Relaxed structures: Pnnm FeSe2(010) on P63/mmc K3Sb(10-11)

4 cells of FeSe2(010) on 1 of K3Sb(10-11), with [101] along [1-210]; the film is strained by +4.8% and +0.4% in the plane and −0.6% along its normal. The learned potential PET-MAD placed the film on the substrate, for up to three pairs of terminations. DFT then relaxed up to 6 Å on each side of the interface, with the rest of the substrate held and the rest of the film rigid, and the same atoms of each slab alone.

The interface (32 Fe, 30 K, 10 Sb and 64 Se atoms), relaxed in r2SCAN+rVV10:
136
Lattice="6.0301 0 0 -3.015 11.8999 0 0 0 60.48" pbc="T T F"
K -0.014 7.343 7.891
K 3.014 10.75 8.104
K 3.013 2.53 8.243
Sb -0.003 4.273 9.323
Sb -0.002 10.631 9.823
K 3.011 5.35 10.604
K -0.002 1.24 10.874
K 0.001 7.486 11.642
K 3.011 9.811 12.158
K 3.015 0.331 13.069
K 0 4.295 13.071
Sb 3.015 6.663 13.851
Sb 0 1.095 14.634
K 3.015 3.463 15.414
K 0 7.427 15.416
K 3.015 9.795 16.196
K 3.015 0.254 16.981
K 0 2.623 17.762
K 3.015 6.586 17.763
Sb 0 8.954 18.544
Sb 3.015 3.387 19.326
K 0 5.755 20.107
K 3.015 9.718 20.108
K 3.015 0.187 20.889
K 0 2.546 21.674
K 3.015 4.914 22.454
K 0 8.878 22.456
Sb 3.015 11.246 23.236
Sb 0 5.678 24.018
K 3.015 0.11 24.801
K 3.015 8.046 24.799
K -0.024 2.5 25.551
K 2.956 4.876 26.101
K 2.914 11.234 27.241
Sb 2.967 1.731 27.681
K 0.065 6.706 28.071
Sb 2.987 8.106 28.786
K -0.297 10.486 29.422
K -0.03 1.993 29.539
K 3.553 4.703 29.673
Se 3.172 1.929 30.845
Se -1.266 7.943 30.821
Se 0.874 5.021 30.915
Se 2.652 11.089 31.006
Fe 2.754 8.82 31.861
Fe 1.208 2.859 31.993
Fe -1.069 5.816 32.001
Fe 0.522 11.784 31.992
Se 1.321 0.543 32.649
Se 2.822 6.525 32.602
Se 0.613 9.542 32.601
Se 5.116 3.569 32.691
Se 3.567 9.464 33.926
Se 4.334 0.566 33.98
Se 2.064 3.529 33.963
Se -0.213 6.522 33.957
Fe 4.235 2.865 34.719
Fe 1.973 5.847 34.677
Fe -0.283 8.812 34.681
Fe -2.541 11.783 34.711
Se 1.927 8.175 35.433
Se 0.41 2.211 35.468
Se 4.175 5.199 35.46
Se -0.342 11.132 35.457
Se 3.418 2.215 36.822
Se 1.157 5.19 36.822
Se -1.105 8.165 36.822
Se 2.664 11.14 36.822
Fe 1.213 2.855 37.562
Fe -1.049 5.83 37.562
Fe 2.72 8.805 37.562
Fe 0.459 11.78 37.562
Se 1.267 0.519 38.304
Se 5.036 3.494 38.304
Se 2.775 6.468 38.304
Se 0.514 9.444 38.304
Se 4.281 0.518 39.677
Se 2.02 3.493 39.677
Se -0.242 6.468 39.677
Se 3.527 9.443 39.677
Fe 4.227 2.852 40.419
Fe 1.966 5.827 40.419
Fe -0.295 8.802 40.419
Fe -2.557 11.777 40.419
Se 0.402 2.212 41.16
Se 4.17 5.187 41.16
Se 1.909 8.162 41.16
Se -0.352 11.136 41.16
Se 3.418 2.215 42.535
Se 1.157 5.19 42.535
Se -1.105 8.165 42.535
Se 2.664 11.14 42.535
Fe 1.213 2.855 43.275
Fe -1.049 5.83 43.275
Fe 2.72 8.805 43.275
Fe 0.459 11.78 43.275
Se 1.267 0.519 44.017
Se 5.036 3.494 44.017
Se 2.775 6.468 44.017
Se 0.514 9.444 44.017
Se 4.281 0.518 45.39
Se 2.02 3.493 45.39
Se -0.242 6.468 45.39
Se 3.527 9.443 45.39
Fe 4.227 2.852 46.132
Fe 1.966 5.827 46.132
Fe -0.295 8.802 46.132
Fe -2.557 11.777 46.132
Se 0.402 2.212 46.873
Se 4.17 5.187 46.873
Se 1.909 8.162 46.873
Se -0.352 11.136 46.873
Se 3.414 2.205 48.24
Se 1.152 5.18 48.24
Se -1.109 8.155 48.24
Se 2.66 11.13 48.24
Fe 1.21 2.852 48.98
Fe -1.051 5.827 48.98
Fe 2.718 8.802 48.98
Fe 0.456 11.777 48.98
Se 1.278 0.535 49.716
Se 5.047 3.51 49.716
Se 2.786 6.485 49.716
Se 0.524 9.46 49.716
Se 4.283 0.531 51.157
Se 2.022 3.506 51.157
Se -0.239 6.481 51.157
Se 3.529 9.456 51.157
Fe 4.302 2.919 51.73
Fe 2.041 5.894 51.73
Fe -0.221 8.869 51.73
Fe -2.482 11.844 51.73
Se 0.386 2.187 52.57
Se 4.155 5.162 52.57
Se 1.894 8.137 52.57
Se -0.368 11.112 52.57

The strained slab of Pnnm FeSe2(010) alone (32 Fe and 64 Se atoms), relaxed in r2SCAN+rVV10:
96
Lattice="6.0301 0 0 -3.015 11.8999 0 0 0 34.56" pbc="T T F"
Se 3.368 2.173 6.558
Se 1.106 5.148 6.559
Se -1.155 8.123 6.559
Se 2.614 11.098 6.559
Fe 1.254 2.907 7.385
Fe -1.007 5.882 7.385
Fe 2.761 8.857 7.385
Fe 0.5 11.832 7.385
Se 1.25 0.528 7.971
Se 5.018 3.503 7.971
Se 2.757 6.478 7.971
Se 0.496 9.453 7.971
Se 4.273 0.533 9.412
Se 2.011 3.508 9.412
Se -0.25 6.483 9.412
Se 3.519 9.458 9.412
Fe 4.203 2.85 10.132
Fe 1.942 5.825 10.133
Fe -0.319 8.8 10.132
Fe -2.581 11.775 10.133
Se 0.379 2.203 10.88
Se 4.148 5.178 10.88
Se 1.887 8.153 10.88
Se -0.375 11.128 10.88
Se 3.398 2.209 12.252
Se 1.136 5.184 12.252
Se -1.125 8.159 12.252
Se 2.644 11.134 12.252
Fe 1.192 2.85 12.992
Fe -1.069 5.825 12.992
Fe 2.7 8.8 12.992
Fe 0.439 11.774 12.992
Se 1.247 0.513 13.734
Se 5.016 3.488 13.734
Se 2.755 6.463 13.734
Se 0.493 9.438 13.734
Se 4.26 0.513 15.107
Se 1.999 3.488 15.107
Se -0.262 6.463 15.107
Se 3.507 9.438 15.107
Fe 4.207 2.847 15.849
Fe 1.946 5.822 15.849
Fe -0.316 8.797 15.849
Fe -2.577 11.772 15.849
Se 0.381 2.206 16.59
Se 4.15 5.181 16.59
Se 1.889 8.156 16.59
Se -0.372 11.131 16.59
Se 3.398 2.209 17.964
Se 1.136 5.184 17.964
Se -1.125 8.159 17.964
Se 2.644 11.134 17.964
Fe 1.192 2.85 18.704
Fe -1.069 5.825 18.704
Fe 2.7 8.8 18.704
Fe 0.439 11.774 18.704
Se 1.247 0.513 19.446
Se 5.016 3.488 19.446
Se 2.755 6.463 19.446
Se 0.493 9.438 19.446
Se 4.26 0.513 20.819
Se 1.999 3.488 20.819
Se -0.262 6.463 20.819
Se 3.507 9.438 20.819
Fe 4.207 2.847 21.561
Fe 1.946 5.822 21.561
Fe -0.316 8.797 21.561
Fe -2.577 11.772 21.561
Se 0.381 2.206 22.302
Se 4.15 5.181 22.302
Se 1.889 8.156 22.302
Se -0.372 11.131 22.302
Se 3.393 2.199 23.669
Se 1.132 5.174 23.669
Se -1.129 8.149 23.669
Se 2.639 11.124 23.669
Fe 1.19 2.846 24.41
Fe -1.072 5.822 24.41
Fe 2.697 8.796 24.41
Fe 0.436 11.771 24.41
Se 1.258 0.529 25.145
Se 5.027 3.504 25.145
Se 2.765 6.479 25.145
Se 0.504 9.454 25.145
Se 4.263 0.525 26.587
Se 2.002 3.5 26.587
Se -0.26 6.475 26.587
Se 3.509 9.45 26.587
Fe 4.281 2.914 27.159
Fe 2.02 5.889 27.159
Fe -0.241 8.864 27.159
Fe -2.502 11.839 27.159
Se 0.366 2.181 28
Se 4.135 5.156 28
Se 1.873 8.131 28
Se -0.388 11.106 28
